Relaxed surfaces of TmTaO4 (P2/c)

Miller indices refer to the conventional cell with roughly a = 5.1 Å, b = 5.4 Å, c = 5.2 Å, beta = 96.2°. A slab's termination, or an adsorbate's site, needn't be the most stable one. Unless it was free, the lattice is the bulk crystal's, which may come from another functional.

A (010) slab with OH added as an adsorbate (HO17Ta4Tm4, net moment 1 μB), relaxed in r2SCAN with the first 15 atoms held:
26
Lattice="5.0571 0 0 -0.567 5.2112 0 0 0 25.22" pbc="T T F"
O 1.398 0.197 6.396
O 3.376 2.408 6.396
Tm -0.425 3.908 7.353
Ta 2.387 1.303 7.479
O 3.74 0.052 8.225
O 1.034 2.553 8.225
O 3.425 2.637 9.05
O 0.781 5.18 9.05
Ta 2.103 3.908 9.732
Tm -0.142 1.303 10.085
O 0.925 3.068 10.898
O 3.282 4.749 10.898
O 1.208 0.462 11.822
O 3.565 2.143 11.822
Tm -0.425 3.908 12.635
Ta 2.396 1.288 12.998
O 3.714 0.034 13.733
O 1.077 2.556 13.73
O 0.724 5.083 14.351
O 3.447 2.607 14.452
Ta 2.083 3.872 15.226
Tm 4.923 1.222 15.357
O 1.084 2.837 16.338
O 3.732 4.393 16.261
O 2.658 0.501 16.387
H 2.705 0.337 17.336
